Relaxed structures: amorphous SiO2/HfO2 with an oxide layer of 75% Nb and 25% Ra

Each slab has the added oxide between SiO2 below and HfO2 above. Learned potentials melted, quenched and relaxed it. DFT then relaxed only its middle, for up to 12 steps.

A slab (Hf24Nb6O113Ra2Si24), relaxed in r2SCAN:
169
Lattice="10.5 0 0 0 10.5 0 0 0 30" pbc="T T F"
O 6.674 5.241 5.308
O 9.338 4.465 5.449
O 8.583 6.984 5.538
O 5.724 2.921 5.553
O 5.652 0.36 5.682
O 0.932 2.723 5.825
O 3.814 4.537 5.763
O 0.122 8.522 5.78
O 7.84 9.416 5.776
Si 8.158 5.497 5.938
O 5.369 8.294 5.928
O 1.144 0.239 6.023
Si 5.435 4.437 6.007
O 3.397 1.702 6.116
O 3.029 6.829 6.145
Si 9.041 8.372 6.194
Si 5.002 1.686 6.298
Si 6.322 9.556 6.342
Si 0.051 3.935 6.403
Si 1.845 1.586 6.525
O 1.177 5.092 6.625
Si 1.333 9.261 6.627
Si 2.759 5.348 6.726
O 2.973 9.179 6.67
Si 4.019 7.942 6.76
O 5.596 4.886 7.569
O 8.157 5.403 7.565
O 5.412 1.902 7.844
O 9.838 3.473 7.798
O 8.956 8.503 7.816
O 6.14 9.698 7.96
O 1.737 1.59 8.145
O 4.577 7.365 8.197
O 0.969 8.95 8.183
O 3.217 5.222 8.309
Si 8.679 4.283 8.616
Si 4.744 5.787 8.622
Si 9.995 9.21 8.829
O 9.903 0.354 8.878
O 7.448 3.324 9.074
Si 6.241 2.284 9.168
Si 0.777 1.167 9.359
Si 6.16 9.979 9.536
O 6.901 0.915 9.737
O 9.202 4.826 10.052
O 0.594 2.563 10.158
O 5.139 2.883 10.194
O 4.939 5.488 10.182
O 9.933 8.659 10.34
O 6.895 8.779 10.339
O 4.741 10.198 10.321
O 1.632 0.227 10.371
Si 4.46 4.136 10.992
O 2.863 3.874 11.138
Si 1.428 3.142 11.451
Si 9.247 4.205 11.576
O 8.262 2.893 11.734
Si 4.715 10.417 11.945
Si 1.75 0.286 11.999
Si 7.05 8.739 11.97
Si 9.859 8.922 11.953
O 0.3 4.117 12.054
O 8.4 9.606 12.283
O 5.432 1.292 12.431
O 1.666 1.857 12.416
O 5.3 4.191 12.385
O 0.538 9.861 12.522
O 3.205 10.243 12.45
O 7.243 7.291 12.606
O 5.686 9.307 12.637
Nb 6.57 2.797 12.693
O 8.545 5.158 12.655
O 9.87 7.48 12.68
Si 8.597 6.644 13.253
O 6.902 2.894 14.379
O 2.293 6.361 14.411
O 3.446 3.04 14.695
O 8.525 6.601 14.837
O 1.761 0.597 15.026
O 0.397 3.375 15.511
Nb 2.129 2.393 15.657
O 4.532 6.758 15.961
Nb 2.664 6.563 16.073
O 10.374 9.218 16.147
Ra 5.417 4.198 16.412
Ra 5.528 9.088 16.416
O 0.487 6.611 16.456
Nb 1.271 10.083 16.627
Nb 9.231 6.641 16.659
O 8.221 1.796 16.918
Nb 9.699 2.841 16.925
O 2.593 8.581 16.869
O 2.785 4.827 16.995
O 0.407 1.425 17.15
O 3.094 1.577 17.074
O 8.649 4.806 17.064
O 8.08 8.11 17.11
O 1.547 10.145 18.688
O 6.799 10.147 18.724
O 9.425 6.663 18.817
O 9.513 3.139 18.863
O 1.678 3.185 18.922
O 4.21 3.22 18.893
O 6.945 3.207 18.875
O 6.883 6.551 18.888
O 1.653 6.675 18.885
O 4.137 6.731 18.866
O 4.096 10.104 18.862
O 9.292 10.151 18.962
Hf 8.003 1.324 19.134
Hf 2.87 1.486 19.121
Hf 2.794 4.925 19.135
Hf 2.809 8.39 19.17
Hf 8.051 8.427 19.156
Hf 8.043 4.917 19.267
Hf 5.502 3.169 20.421
Hf 5.452 6.641 20.399
Hf 0.259 6.682 20.405
Hf 5.431 10.141 20.382
Hf 0.185 10.175 20.401
Hf 0.315 3.144 20.462
O 1.363 1.353 20.591
O 6.589 1.367 20.586
O 6.567 8.418 20.576
O 1.347 8.472 20.61
O 1.345 4.931 20.665
O 6.601 4.897 20.731
O 4.076 1.415 20.813
O 9.297 1.455 20.816
O 4.065 4.935 20.828
O 9.331 4.913 20.834
O 9.319 8.357 20.837
O 4.045 8.412 20.853
O 5.199 3.157 22.515
O 10.45 3.171 22.521
O 5.206 6.652 22.523
O 10.458 6.676 22.532
O 5.205 10.154 22.52
O 10.456 10.162 22.524
O 2.669 3.16 22.708
O 7.922 3.166 22.715
O 2.676 6.663 22.72
O 7.928 6.665 22.727
O 2.675 10.16 22.717
O 7.925 10.161 22.72
Hf 3.786 1.411 22.997
Hf 9.035 1.415 23.001
Hf 3.789 4.909 22.998
Hf 9.04 4.915 23.011
Hf 3.791 8.411 23.003
Hf 9.044 8.415 23.015
Hf 1.202 3.163 24.105
Hf 6.447 3.159 24.103
Hf 1.207 6.665 24.115
Hf 6.453 6.658 24.111
Hf 1.202 10.164 24.109
Hf 6.451 10.158 24.108
O 2.345 1.414 24.527
O 5.15 1.41 24.474
O 7.592 1.411 24.526
O 10.401 1.422 24.475
O 2.351 4.909 24.526
O 5.154 4.903 24.477
O 7.597 4.908 24.536
O 10.409 4.919 24.485
O 2.351 8.415 24.532
O 5.156 8.407 24.481
O 7.597 8.412 24.538
O 10.407 8.423 24.496

A slab (Hf24Nb6O113Ra2Si24), relaxed in r2SCAN:
169
Lattice="10.5 0 0 0 10.5 0 0 0 30" pbc="T T F"
O 9.456 5.36 5.375
O 6.75 5.894 5.396
O 4.896 7.964 5.37
O 4.37 0.25 5.671
O 0.571 7.324 5.671
O 1.628 4.806 5.757
O 4.18 5.397 5.829
O 2.514 9.02 5.772
Si 5.356 6.507 5.99
O 6.089 2.103 6.138
O 3.513 2.834 6.116
Si 0.357 5.767 6.11
Si 4.083 9.208 6.095
O 0.042 10.028 6.125
Si 8.049 5.33 6.201
Si 1.043 8.726 6.331
Si 3.06 4.377 6.429
Si 4.574 1.642 6.489
O 7.927 3.803 6.71
O 8.487 1.21 6.907
Si 7.349 2.369 7.118
Si 9.803 0.37 7.329
O 8.207 6.273 7.522
O 5.62 6.753 7.572
O 0.142 5.611 7.731
O 4.476 9.098 7.676
O 1.114 8.47 7.924
O 0.369 1.413 8.034
O 4.504 1.344 8.094
O 2.906 4.525 8.053
Si 4.758 7.742 8.51
O 9.441 9.755 8.458
Si 9.351 6.058 8.636
O 6.78 2.412 8.654
O 3.315 7.041 8.676
Si 0.017 8.71 9.081
Si 2.715 5.649 9.245
Si 5.472 1.743 9.339
O 9.633 7.415 9.452
Si 0.784 1.679 9.568
O 8.957 4.885 9.65
O 2.201 0.93 9.843
O 0.557 3.254 9.862
O 5.46 7.92 9.934
O 1.405 6.048 10.165
O 5.054 2.925 10.326
O 5.637 0.514 10.383
O 3.642 5.002 10.373
O 0.898 9.194 10.383
O 10.34 0.961 10.668
Si 9.776 3.926 10.651
O 3.428 9.224 10.883
Si 2.12 10.171 10.911
O 7.986 0.19 11.203
O 8.709 2.834 11.199
Si 4.063 3.735 11.24
Si 4.709 8.354 11.303
Si 9.085 1.293 11.614
Si 6.464 0.115 11.739
Si 0.975 5.973 11.768
O 2.954 2.772 11.876
O 10.39 4.768 11.874
O 4.305 7.134 12.237
O 5.832 9.148 12.16
O 2.165 0.371 12.396
O 0.267 7.274 12.398
O 4.762 4.518 12.487
O 2.257 5.578 12.674
Si 3.822 5.803 12.986
Si 2.552 1.796 13.119
O 6.378 0.782 13.194
O 9.397 1.232 13.169
O 8.097 8.858 13.647
O 1.272 2.487 13.828
Nb 9.879 8.303 13.812
O 3.772 1.749 14.226
O 0.414 9.61 14.228
O 9.01 3.656 14.486
O 4.143 5.791 14.522
Ra 6.293 3.527 14.574
Nb 10.071 2.283 14.665
Hf 6.48 9.614 14.655
O 4.454 9.478 15.185
O 9.746 7.411 15.487
O 6.116 7.488 15.498
O 9.221 0.794 15.784
O 6.185 0.935 15.755
O 2.084 0.582 15.937
Nb 3.903 0.597 15.886
O 2.483 7.169 16.014
Nb 4.476 6.759 16.222
O 7.588 9.38 16.351
O 0.067 2.643 16.605
O 7.906 5.229 16.639
O 0.313 5.358 16.706
Hf 7.926 7.279 16.729
O 5.133 5.105 16.827
Nb 0.864 7.165 16.928
Hf 0.433 0.515 17.125
Nb 7.685 0.826 17.078
O 7.593 2.769 17.331
O 0.657 9.07 17.391
Hf 9.563 4.173 17.574
O 4.284 0.806 17.698
O 4.295 7.495 17.909
O 9.409 7.169 18.072
Hf 6.544 4.519 18.244
O 9.263 0.746 18.362
O 6.839 7.027 18.417
O 1.602 6.754 18.621
O 6.867 0.165 18.656
O 1.518 1.111 18.691
O 5.525 2.87 19.236
O 8.3 4.824 19.197
O 0.474 3.97 19.278
Hf 5.078 0.693 19.635
O 5.228 5.284 19.655
Hf 5.041 7.382 19.796
Hf 8.501 6.957 19.891
O 4.526 9.331 19.93
Hf 1.402 2.358 20.136
O 8.86 8.955 20.105
Ra 1.656 9.146 20.077
Hf 8.47 0.318 20.245
Hf 1.496 5.611 20.217
O 2.745 4.003 20.393
O 3.432 1.624 20.731
Hf 4.637 3.764 20.741
O 10.236 1.388 20.824
O 10.336 6.594 20.807
O 3.201 6.768 20.776
O 6.715 1.19 20.88
O 6.732 7.073 20.897
O 1.485 0.039 22.466
O 4.995 0.039 22.468
O 8.486 0.037 22.471
O 1.485 5.289 22.466
O 4.992 5.29 22.468
O 8.486 5.287 22.47
O 1.484 2.563 22.659
O 4.987 2.564 22.661
O 8.484 2.562 22.667
O 1.487 7.814 22.658
O 4.989 7.814 22.662
O 8.487 7.813 22.664
Hf 6.736 1.447 22.955
Hf 10.235 1.448 22.953
Hf 3.237 1.45 22.95
Hf 3.238 6.7 22.95
Hf 6.738 6.697 22.954
Hf 10.236 6.699 22.952
Hf 1.486 4.034 24.048
Hf 1.488 9.284 24.049
Hf 4.987 4.034 24.05
Hf 8.486 4.033 24.053
Hf 4.99 9.284 24.051
Hf 8.489 9.283 24.053
O 3.238 0.076 24.419
O 6.737 0.074 24.429
O 10.237 0.076 24.425
O 3.236 5.326 24.42
O 6.736 5.324 24.427
O 10.235 5.326 24.424
O 3.235 2.886 24.474
O 6.734 2.883 24.481
O 10.237 2.885 24.478
O 3.238 8.136 24.476
O 6.738 8.133 24.48
O 10.24 8.135 24.476

A slab (Hf24Nb6O113Ra2Si24), relaxed in r2SCAN:
169
Lattice="10.5 0 0 0 10.5 0 0 0 30" pbc="T T F"
O 3.771 7.743 5.292
O 9.585 5.311 5.395
O 9.465 2.635 5.518
O 9.933 0.17 5.57
O 1.26 6.575 5.569
O 5.697 9.625 5.572
O 1.648 9.165 5.67
O 7.476 1.032 5.933
O 9.752 8.157 5.948
Si 2.315 7.725 5.988
Si 10.224 6.617 6.133
O 6.062 6.858 6.063
Si 5.131 8.196 6.079
Si 9.016 1.282 6.286
O 4.958 1.707 6.269
Si 9.757 3.975 6.323
Si 0.182 9.459 6.286
Si 6.038 0.501 6.395
O 5.662 4.224 6.637
O 0.708 3.971 7.041
Si 4.71 3.021 7.207
O 3.136 3.356 7.235
Si 5.891 5.716 7.237
O 8.655 4.036 7.512
O 2.402 7.455 7.598
O 4.741 8.423 7.65
O 9.818 6.382 7.705
O 9.345 1.273 7.907
O 0.458 9.829 7.862
O 6.136 0.165 7.955
Si 1.774 3.389 8.106
O 4.539 5.926 8.129
O 7.151 5.95 8.226
Si 8.667 5.42 8.346
Si 3.788 7.325 8.405
O 1.317 1.88 8.537
Si 0.189 0.711 8.695
O 5.104 2.772 8.751
O 1.914 4.206 9.459
Si 5.787 10.432 9.504
O 4.175 10.262 9.79
O 9.13 5.276 9.9
O 3.515 7.755 9.913
O 6.504 9.063 10.037
O 0.057 0.343 10.228
Si 5.274 2.569 10.35
O 6.219 1.237 10.407
Si 3.59 9.114 10.786
O 5.891 3.965 10.946
Si 2.188 4.832 10.914
O 3.688 5.422 10.854
O 1.023 5.936 11.073
Si 9.904 6.035 11.104
O 9.522 7.619 11.098
O 3.902 2.245 11.176
O 6.069 6.649 11.33
O 2.108 9.435 11.338
Si 6.226 8.285 11.45
Si 5.155 5.303 11.529
Si 0.859 10.463 11.579
O 4.745 8.834 11.93
O 1.535 1.287 12.187
O 2.116 3.799 12.171
Si 2.78 2.313 12.367
Si 9.154 8.544 12.39
O 7.511 8.682 12.387
O 10.13 9.842 12.45
O 9.423 5.402 12.529
O 4.817 5.065 13.096
O 9.568 7.741 13.734
O 3.426 2.037 13.824
Si 9.348 6.154 13.969
O 5.54 0.438 14.425
O 7.865 5.943 14.583
O 2.732 10.045 14.701
Nb 3.959 5.396 14.755
O 2.429 6.619 14.845
O 4.717 7.438 14.867
O 10.426 5.622 15.046
Nb 3.973 0.874 15.32
O 8.249 1.18 15.303
O 2.878 4.031 15.455
Hf 6.58 7.071 15.616
O 7.329 8.886 15.599
Nb 3.202 8.442 15.721
O 5.423 5.159 15.784
Nb 6.874 0.217 15.895
O 1.171 8.455 16.087
O 0.203 2.753 16.263
Ra 8.054 3.74 16.254
Nb 0.936 6.602 16.43
O 4.431 9.624 16.459
O 5.573 1.59 16.67
O 2.843 1.636 16.852
Nb 1.766 3.271 16.894
Ra 10.169 10.467 17.08
O 2.96 7.263 17.282
O 6.874 6.58 17.425
O 9.853 6.803 17.381
O 1.589 5.13 17.511
O 7.426 0.237 17.765
Hf 6.2 1.502 18.787
O 1.479 2.782 18.816
O 7.735 2.925 18.782
O 1.627 10.315 18.785
O 4.576 0.245 18.991
O 4.499 2.794 18.991
O 4.711 8.146 19.1
O 8.174 8.258 19.117
Hf 2.904 1.261 19.293
Hf 3.088 6.854 19.328
Hf 6.428 7.019 19.291
O 1.111 7.607 19.304
Hf 9.668 6.84 19.418
O 4.935 5.656 19.594
O 10.136 4.931 19.799
O 7.825 5.756 20.062
O 9.92 10.4 20.296
O 2.604 5.153 20.358
O 6.587 0.226 20.455
Hf 8.236 3.832 20.477
Hf 1.169 9.347 20.509
Hf 1.091 3.801 20.553
Hf 4.475 3.979 20.555
Hf 4.713 9.498 20.606
Hf 8.213 9.532 20.668
O 2.894 0.038 20.933
O 2.86 2.667 21.045
O 6.34 3.084 21.014
O 3.005 8.011 21.02
O 9.875 2.77 21.108
O 9.849 7.965 21.123
O 6.39 8.148 21.097
O 1.134 3.973 22.715
O 4.64 3.972 22.708
O 8.138 3.973 22.711
O 1.139 9.223 22.725
O 4.641 9.224 22.725
O 8.142 9.227 22.726
O 1.138 1.446 22.912
O 4.639 1.444 22.911
O 8.139 1.445 22.919
O 1.14 6.698 22.912
O 4.64 6.698 22.908
O 8.139 6.7 22.913
Hf 2.889 2.562 23.195
Hf 6.388 2.56 23.197
Hf 9.888 2.563 23.201
Hf 2.89 7.815 23.206
Hf 6.389 7.815 23.205
Hf 9.89 7.816 23.207
Hf 1.138 5.226 24.299
Hf 4.639 5.225 24.293
Hf 8.137 5.225 24.297
Hf 1.139 10.48 24.307
Hf 4.638 10.479 24.308
Hf 8.139 10.477 24.311
O 2.888 1.129 24.729
O 6.385 1.126 24.733
O 9.89 1.128 24.733
O 2.89 3.933 24.664
O 6.387 3.931 24.666
O 9.885 3.933 24.672
O 2.89 6.373 24.726
O 6.386 6.372 24.726
O 9.888 6.373 24.727
O 2.889 9.185 24.679
O 6.39 9.183 24.681
O 9.892 9.185 24.682

A slab (Hf24Nb6O113Ra2Si24), relaxed in r2SCAN:
169
Lattice="10.5 0 0 0 10.5 0 0 0 30" pbc="T T F"
O 0.125 0.099 5.276
O 0.422 7.996 5.334
O 2.744 9.601 5.483
O 8.546 9.056 5.58
O 8.246 1.367 5.701
Si 1.164 9.407 5.742
O 8.871 6.288 5.844
O 7.656 3.997 5.885
Si 9.131 0.048 5.983
Si 9.46 7.758 6.064
O 4.395 0.877 6.433
O 6.388 6.367 6.42
O 4.925 8.612 6.498
Si 7.702 5.45 6.619
Si 7.792 2.586 6.69
Si 3.871 9.848 6.668
O 3.899 6.18 7.141
O 3.931 3.467 7.244
Si 5.206 7.167 7.181
O 6.352 2.299 7.344
O 1.158 9.436 7.354
Si 4.771 2.083 7.476
O 9.299 10.493 7.613
O 9.624 7.905 7.699
O 8.867 2.793 7.902
Si 3.706 4.853 8.076
O 7.91 5.144 8.225
Si 10.282 9.322 8.16
O 3.472 9.816 8.256
O 5.641 7.363 8.746
O 2.251 5.004 8.775
O 4.45 1.598 8.989
Si 8.786 3.986 9.012
O 10.31 4.414 9.229
O 4.762 5.009 9.338
Si 3.889 0.198 9.519
O 0.204 9.398 9.692
Si 1.009 5.325 9.791
Si 5.142 6.474 9.97
O 0.479 6.883 9.992
O 2.481 0.395 10.254
O 8.099 3.369 10.38
O 5.002 10.097 10.518
O 3.842 7.178 10.611
Si 1.308 9.916 10.748
O 6.335 6.475 11.031
O 8.874 6.079 11.401
O 0.38 0.486 11.482
O 0.922 5.184 11.489
Si 10.433 6.541 11.541
O 1.994 8.709 11.614
O 6.584 1.45 11.705
Si 7.705 2.634 11.799
Si 7.56 6.827 11.993
Si 3.337 7.834 12.011
O 7.985 8.389 12.274
Nb 5.257 0.123 12.355
O 9.079 2.085 12.546
O 4.392 8.853 12.697
Si 10.284 1.039 12.824
O 3.75 1.16 12.816
O 7.023 3.725 12.796
O 10.355 7.61 12.816
O 3.055 6.494 12.919
O 2.859 3.626 13.051
O 7.133 6.254 13.43
Si 9.168 8.649 13.405
O 1.074 1.675 13.643
O 9.684 10.2 13.571
Si 2.693 2.123 13.687
Si 3.287 5.072 13.687
O 6.461 10.221 13.751
Si 6.548 4.816 13.873
O 4.909 4.932 13.998
O 8.53 8.345 14.885
O 2.441 5.193 15.058
O 3.178 1.975 15.2
O 7.121 4.589 15.356
Nb 6.583 9.607 15.595
O 10.052 4.278 15.748
O 5.57 8.22 15.757
O 5.52 0.514 16.23
O 0.139 9.217 16.441
Ra 10.46 1.44 16.601
Nb 1.277 5.222 16.622
Nb 8.56 4.818 16.723
Ra 4.937 5.827 16.801
O 10.162 6.44 16.807
Nb 9.313 8.188 16.847
Nb 3.891 1.249 16.945
O 7.903 9.745 17.045
O 2.461 0.095 17.152
O 1.643 3.495 17.157
O 7.691 6.553 17.205
O 8.114 3.131 17.313
O 2.396 6.527 17.282
O 4.003 2.868 17.797
O 4.224 0.596 18.831
O 8.987 4.927 18.88
O 1.113 5.09 18.908
O 9.098 8.306 18.853
O 6.642 1.355 19.047
O 6.468 4.839 19
O 1.218 8.422 19.04
O 9.184 1.303 19.082
O 1.529 1.481 19.142
O 3.684 5.072 19.144
O 3.753 8.318 19.055
O 6.55 8.378 19.085
Hf 2.379 3.399 19.184
Hf 2.457 10.06 19.267
Hf 7.662 10.13 19.336
Hf 7.681 3.069 19.362
Hf 7.58 6.615 19.355
Hf 2.39 6.766 19.415
Hf 5.109 1.316 20.531
Hf 10.272 4.97 20.537
Hf 10.493 1.462 20.586
Hf 5.069 4.827 20.584
Hf 5.065 8.388 20.575
Hf 10.345 8.435 20.577
O 0.95 3.312 20.726
O 3.663 3.023 20.833
O 6.195 3.095 20.806
O 6.139 6.586 20.796
O 6.226 10.128 20.833
O 0.945 10.162 20.789
O 0.909 6.665 20.872
O 8.935 3.19 20.973
O 8.87 6.643 20.955
O 8.883 9.993 20.969
O 3.642 10.123 21.026
O 3.641 6.69 21.067
O 4.785 1.376 22.665
O 10.037 1.377 22.677
O 4.785 4.883 22.67
O 10.036 4.88 22.678
O 4.784 8.376 22.667
O 10.038 8.374 22.677
O 2.258 1.376 22.863
O 7.51 1.377 22.867
O 2.256 4.88 22.857
O 7.511 4.878 22.867
O 2.255 8.373 22.863
O 7.509 8.378 22.869
Hf 3.374 3.129 23.145
Hf 3.376 6.627 23.15
Hf 3.373 10.125 23.147
Hf 8.627 3.127 23.157
Hf 8.627 6.629 23.161
Hf 8.625 10.128 23.159
Hf 0.792 1.375 24.258
Hf 6.035 1.376 24.252
Hf 0.793 4.876 24.259
Hf 6.039 4.878 24.255
Hf 0.79 8.374 24.261
Hf 6.035 8.377 24.256
O 4.742 3.128 24.619
O 9.997 3.127 24.632
O 4.741 6.636 24.628
O 9.995 6.633 24.638
O 4.742 10.128 24.62
O 9.998 10.129 24.63
O 1.94 3.129 24.674
O 7.184 3.127 24.679
O 1.939 6.622 24.681
O 7.183 6.626 24.683
O 1.94 10.124 24.68
O 7.184 10.128 24.683

A slab (Hf24Nb6O113Ra2Si24), relaxed in r2SCAN:
169
Lattice="10.5 0 0 0 10.5 0 0 0 30" pbc="T T F"
O 7.008 1.477 5.371
O 7.602 4.289 5.404
O 7.91 9.407 5.456
O 3.692 1.853 5.571
O 8.846 6.849 5.629
O 3.615 4.779 5.672
O 2.352 7.379 5.747
O 5.194 10.15 5.775
O 0.074 8.82 5.979
Si 6.789 10.482 6.015
Si 7.038 2.917 6.141
O 2.514 9.981 6.073
Si 9.007 8.393 6.182
Si 3.836 0.393 6.325
Si 3.943 3.288 6.326
Si 7.943 5.652 6.276
Si 2.973 6.073 6.494
Si 1.629 8.667 6.468
O 6.534 6.389 6.589
O 5.534 3.272 6.681
O 1.665 5.462 7.245
O 8.116 2.613 7.307
O 4.109 6.675 7.5
O 2.869 3.189 7.555
O 8.678 5.124 7.64
O 6.96 10.434 7.636
O 8.649 8.45 7.78
O 3.984 0.674 7.931
O 0.127 3.354 7.859
Si 5.672 6.67 7.92
Si 1.584 4.051 8.023
O 1.655 8.47 8.094
Si 9.042 3.619 8.155
O 6.181 8.06 8.616
Si 7.398 9.168 8.556
O 5.913 5.393 8.888
Si 4.352 1.328 9.393
O 5.085 2.792 9.357
Si 1.149 8.953 9.533
O 1.616 4.324 9.634
O 10.49 10.124 9.585
O 8.765 3.556 9.742
Si 5.377 4.289 9.965
O 7.855 9.662 9.971
O 5.333 0.261 10.184
O 3.006 1.452 10.339
O 0.442 7.712 10.266
O 4.045 5.05 10.385
O 2.449 9.453 10.352
Si 9.215 10.282 10.562
O 8.895 1.29 10.961
Si 9.184 2.858 11.149
Si 1.179 4.25 11.196
O 6.217 4.073 11.339
Si 2.615 0.224 11.361
O 0.267 2.955 11.428
O 2.588 6.813 11.51
O 0.298 5.561 11.635
Si 0.992 7.022 11.617
Si 5.395 10.137 11.69
Si 3.482 5.509 11.809
O 5.518 8.512 11.854
O 9.186 9.427 11.963
O 1.252 0.268 12.226
O 2.475 4.274 12.195
O 3.938 0.038 12.33
O 8.413 3.513 12.402
O 6.732 0.205 12.485
Si 7.069 4.374 12.7
O 4.616 5.919 12.852
O 7.267 5.981 12.89
O 0.831 8.018 12.874
Si 8.009 9.855 13.068
Nb 5.923 7.317 13.305
Nb 0.389 9.691 13.661
O 7.396 8.595 13.834
O 9.101 0.129 14.03
O 6.479 3.888 14.17
O 10.469 4.484 14.681
O 5.041 7.668 14.847
O 1.56 10.318 14.805
O 10.303 8.311 15.195
Nb 6.839 3.977 16.072
O 2.685 7.8 16.062
O 8.281 2.858 16.198
O 8.141 5.356 16.187
Nb 9.858 4.391 16.265
Ra 2.753 1.347 16.544
Ra 8.291 10.298 16.525
Nb 0.922 7.902 16.602
O 5.516 2.792 16.829
O 5.607 6.1 16.894
Nb 4.517 7.706 16.855
O 5.722 9.203 16.934
O 0.403 2.847 16.994
O 0.327 6.035 17.092
O 0.547 9.657 17.281
O 3.758 6.636 18.425
O 3.724 8.964 18.361
O 6.888 4.221 18.537
O 6.843 0.823 18.648
O 1.322 7.754 18.718
O 4.291 0.969 18.825
O 9.473 4.36 18.763
O 9.476 0.744 18.855
Hf 0.104 2.548 18.949
Hf 5.623 2.552 18.909
O 4.338 4.136 18.963
Hf 5.595 5.816 18.973
O 9.352 7.885 18.979
Hf 5.565 9.716 18.977
O 6.299 7.774 19.057
O 1.536 1.149 19.226
Hf 0.292 5.995 19.281
Hf 0.268 9.547 19.315
O 1.405 4.038 19.437
Hf 3.038 7.798 20.077
Hf 8.144 4.27 20.329
Hf 3.066 0.664 20.426
Hf 8.112 0.817 20.385
Hf 3.055 4.474 20.447
Hf 7.947 7.792 20.404
O 6.934 2.572 20.528
O 7.022 5.919 20.525
O 7.002 9.627 20.541
O 1.82 6.193 20.582
O 1.825 9.463 20.557
O 9.532 2.57 20.793
O 9.516 5.997 20.847
O 4.348 6.109 20.806
O 4.346 9.539 20.779
O 3.945 2.536 20.876
O 9.49 9.633 20.904
O 3.088 0.817 22.51
O 8.338 0.8 22.509
O 3.089 4.311 22.503
O 8.338 4.301 22.504
O 3.088 7.819 22.506
O 8.338 7.804 22.507
O 0.368 0.81 22.705
O 5.618 0.808 22.702
O 0.367 4.308 22.705
O 5.617 4.308 22.699
O 0.366 7.813 22.706
O 5.617 7.811 22.701
Hf 4.502 2.559 22.988
Hf 9.754 2.558 22.991
Hf 4.506 6.06 22.985
Hf 9.755 6.057 22.99
Hf 4.501 9.56 22.992
Hf 9.752 9.56 22.994
Hf 1.838 0.813 24.096
Hf 7.087 0.803 24.093
Hf 1.843 4.311 24.091
Hf 7.09 4.303 24.089
Hf 1.84 7.814 24.093
Hf 7.089 7.804 24.092
O 0.693 2.562 24.521
O 3.136 2.566 24.465
O 5.941 2.556 24.516
O 8.383 2.552 24.462
O 8.387 6.048 24.462
O 0.698 6.062 24.516
O 3.139 6.063 24.457
O 5.945 6.057 24.513
O 8.383 9.549 24.468
O 0.691 9.565 24.522
O 3.134 9.564 24.467
O 5.94 9.556 24.52
